Relaxed point defects in B4C (Cm)

Each is one defect in a periodic cell, named by the atoms that it adds and removes. Nearby atoms may have rearranged, and its site needn't be the most stable one. Unless it was free, the lattice is the bulk crystal's, which may come from another functional.

Co in place of one B atom (B95C24Co, charge -4), loosely relaxed in r2SCAN:
120
Lattice="-4.8624 0 8.8413 -8.7532 -5.5942 -0.0008 8.7532 -5.5942 0.0008" pbc="T T T"
B 0.005 -5.598 0.001
Co 8.332 -5.595 0.195
B -3.488 -6.964 0.515
B 0.881 -7.033 0.516
B 5.235 -6.938 0.528
B 5.236 -4.255 0.527
B -3.487 -4.232 0.515
B 0.878 -4.161 0.518
B 0.867 -9.769 0.577
B 0.871 -1.426 0.573
B -6.324 -6.482 1.293
B 2.385 -6.502 1.325
B -6.327 -4.709 1.291
B 2.384 -4.695 1.324
B -1.985 -9.262 1.379
B -4.935 -7.467 1.408
B -2.008 -7.483 1.355
B 3.809 -7.494 1.427
B -0.561 -6.505 1.441
B -0.561 -4.69 1.439
B -4.936 -3.725 1.41
B -2.007 -3.716 1.356
B 3.809 -3.698 1.428
B -1.982 -1.936 1.373
B -0.508 -10.04 1.768
B -0.508 -1.156 1.768
B -7.613 -7.092 2.259
B -3.447 -6.964 2.268
B 0.956 -7.032 2.278
B 5.324 -6.982 2.272
B -3.446 -4.231 2.268
B 0.954 -4.165 2.28
B 5.324 -4.213 2.273
B -7.616 -4.1 2.259
B -2.609 -8.369 2.828
B -6.899 -5.596 2.799
B 1.834 -5.597 2.768
B -2.61 -2.826 2.828
B -4.377 -8.375 2.892
B 0.049 -5.599 2.898
B -4.377 -2.824 2.891
B -8.679 -5.601 3.009
B -0.353 -8.822 3.146
C 1.099 -8.381 3.098
C -3.284 -5.598 3.091
C 5.466 -5.598 3.107
C 1.092 -2.814 3.099
B -0.36 -2.371 3.152
B -4.619 -5.604 3.578
B 4.123 -5.6 3.583
C -1.559 -8.429 4.023
C -1.565 -2.767 4.027
C -5.949 -5.6 4.09
C 2.778 -5.598 4.064
C -5.098 -8.378 4.372
B 1.893 -8.403 4.417
B -11.165 -5.599 4.432
B -2.384 -5.6 4.398
C -0.664 -5.597 4.379
C -5.1 -2.816 4.371
B 1.893 -2.798 4.417
C -9.411 -5.598 4.469
B -1.562 -9.743 4.946
B -1.49 -7.072 4.888
B -5.931 -6.96 4.937
B 2.818 -6.995 4.911
B -5.93 -4.236 4.934
B 2.821 -4.206 4.911
B -1.496 -4.125 4.891
B -1.562 -1.454 4.948
B -4.429 -9.281 5.744
B -4.43 -1.918 5.742
B -3.008 -10.282 5.843
B -7.384 -7.479 5.85
B -4.416 -7.487 5.751
B 1.373 -7.515 5.833
B -8.816 -6.502 5.803
B -2.969 -6.511 5.812
B -0.024 -6.505 5.758
B -8.817 -4.697 5.801
B -2.969 -4.685 5.81
B -0.024 -4.697 5.755
B -4.415 -3.71 5.75
B 1.372 -3.683 5.837
B -3.008 -0.911 5.847
B -7.384 -3.719 5.852
B 2.881 -6.977 6.63
B 2.883 -4.224 6.635
B -1.511 -9.767 6.705
B -5.853 -6.978 6.686
B -1.467 -7.023 6.666
B -5.851 -4.219 6.684
B -1.47 -4.176 6.667
B -1.508 -1.429 6.707
B -4.974 -8.396 7.196
B -9.394 -5.597 7.23
B -0.582 -5.598 7.209
C 2.829 -5.604 7.24
B -4.975 -2.795 7.195
B -6.771 -8.404 7.307
B -11.207 -5.6 7.349
B -2.389 -5.6 7.285
B -6.771 -2.796 7.305
C -1.371 -8.386 7.526
C -5.731 -5.599 7.517
C -1.372 -2.815 7.525
B -7.08 -5.6 7.97
B -2.705 -2.78 8.049
B -2.705 -8.421 8.051
B 1.782 -5.596 8.225
C -4.052 -8.387 8.505
C -8.411 -5.597 8.496
C 0.317 -5.597 8.522
C -4.05 -2.806 8.505
C -7.504 -8.393 8.808
C -11.962 -5.597 8.811
C -3.123 -5.596 8.792
B -9.23 -2.798 8.837
C -7.502 -2.799 8.807
B -0.477 -2.805 8.837

Co in place of one B atom (B95C24Co, charge -3, atomic moments summing to 0.8 μB), loosely relaxed in r2SCAN:
120
Lattice="-4.8624 0 8.8413 -8.7532 -5.5942 -0.0008 8.7532 -5.5942 0.0008" pbc="T T T"
B 0.005 -5.589 0.001
B -4.354 -2.795 0.001
B 4.367 -2.8 0.006
B -3.508 -6.956 0.522
B 0.883 -7.015 0.52
B 5.246 -6.934 0.54
B -3.474 -4.223 0.521
B 5.225 -4.244 0.538
B 0.875 -4.142 0.514
B 0.815 -1.36 0.52
B 0.958 -9.712 0.588
B -6.378 -6.491 1.318
B 2.383 -6.497 1.334
B -6.309 -4.707 1.322
B 2.384 -4.692 1.328
B -2 -9.247 1.382
B -4.967 -7.471 1.425
B -2.021 -7.474 1.359
B 3.812 -7.493 1.433
B -0.568 -6.496 1.441
B -0.559 -4.679 1.435
B -4.915 -3.72 1.431
B -1.982 -3.683 1.353
B 3.801 -3.695 1.438
B -1.992 -1.887 1.399
B -0.6 -0.894 1.552
B -0.537 -10.1 1.707
B -3.46 -6.958 2.276
B 0.952 -7.03 2.277
B 5.313 -6.975 2.287
B -3.415 -4.221 2.27
B 0.955 -4.171 2.266
B 5.319 -4.209 2.278
B -7.657 -4.12 2.284
B 0.968 -1.421 2.267
B -2.611 -8.367 2.827
B -6.911 -5.6 2.796
B 1.827 -5.598 2.775
B -2.571 -2.806 2.811
B -4.375 -8.377 2.902
B 0.041 -5.601 2.901
B -4.357 -2.823 2.897
B -8.706 -5.618 2.98
B -0.342 -8.789 3.148
C 1.1 -8.382 3.094
C -3.284 -5.587 3.097
C 5.458 -5.591 3.114
C 1.099 -2.804 3.091
B -0.27 -2.702 3.484
B -4.627 -5.607 3.567
B 4.115 -5.6 3.583
C -1.555 -8.435 4.016
C -5.957 -5.617 4.082
C 2.771 -5.607 4.065
C -1.586 -2.801 4.078
C -5.083 -8.391 4.385
B 1.902 -8.419 4.402
B -11.169 -5.603 4.431
C -9.422 -5.61 4.446
B -2.397 -5.62 4.409
C -0.671 -5.608 4.389
C -5.085 -2.833 4.366
B 1.936 -2.789 4.416
B -1.557 -9.752 4.938
B -1.489 -7.083 4.894
B -5.923 -6.962 4.944
B 2.821 -7.016 4.889
B -5.925 -4.251 4.926
B -1.531 -4.17 4.936
B 2.82 -4.224 4.916
B -1.553 -1.449 4.961
B -4.426 -1.935 5.733
B -2.997 -10.29 5.85
B -4.424 -9.297 5.757
B -7.376 -7.483 5.846
B -4.414 -7.501 5.758
B 1.368 -7.541 5.811
B -8.804 -6.507 5.794
B -2.968 -6.531 5.824
B -0.02 -6.516 5.76
B -8.805 -4.711 5.778
B -2.982 -4.712 5.831
B -0.029 -4.707 5.767
B -7.382 -3.736 5.831
B -4.415 -3.729 5.753
B 1.367 -3.685 5.83
B -3.003 -0.917 5.851
B 2.869 -7.026 6.586
B 2.875 -4.239 6.645
B -1.488 -9.773 6.697
B -5.851 -6.988 6.694
B -1.46 -7.033 6.674
B -5.857 -4.234 6.679
B -1.475 -4.188 6.69
B -1.495 -1.432 6.71
B -4.973 -8.408 7.21
C 2.766 -5.669 7.17
B -9.368 -5.598 7.219
B -0.575 -5.607 7.222
B -4.981 -2.809 7.186
B -6.782 -8.409 7.315
B -11.164 -5.596 7.348
B -2.388 -5.61 7.301
B -6.777 -2.809 7.293
C -1.349 -8.399 7.526
C -5.728 -5.608 7.518
C -1.382 -2.817 7.53
B -2.685 -8.399 8.037
B -7.073 -5.601 7.983
B -2.72 -2.757 8.045
B 1.777 -5.57 8.191
C -4.028 -8.356 8.504
C -8.405 -5.59 8.503
C 0.328 -5.585 8.537
C -4.068 -2.777 8.504
C -7.52 -8.389 8.816
C -11.886 -5.574 8.81
C -3.12 -5.586 8.801
Co 3.594 -5.393 8.808
C -7.488 -2.782 8.814
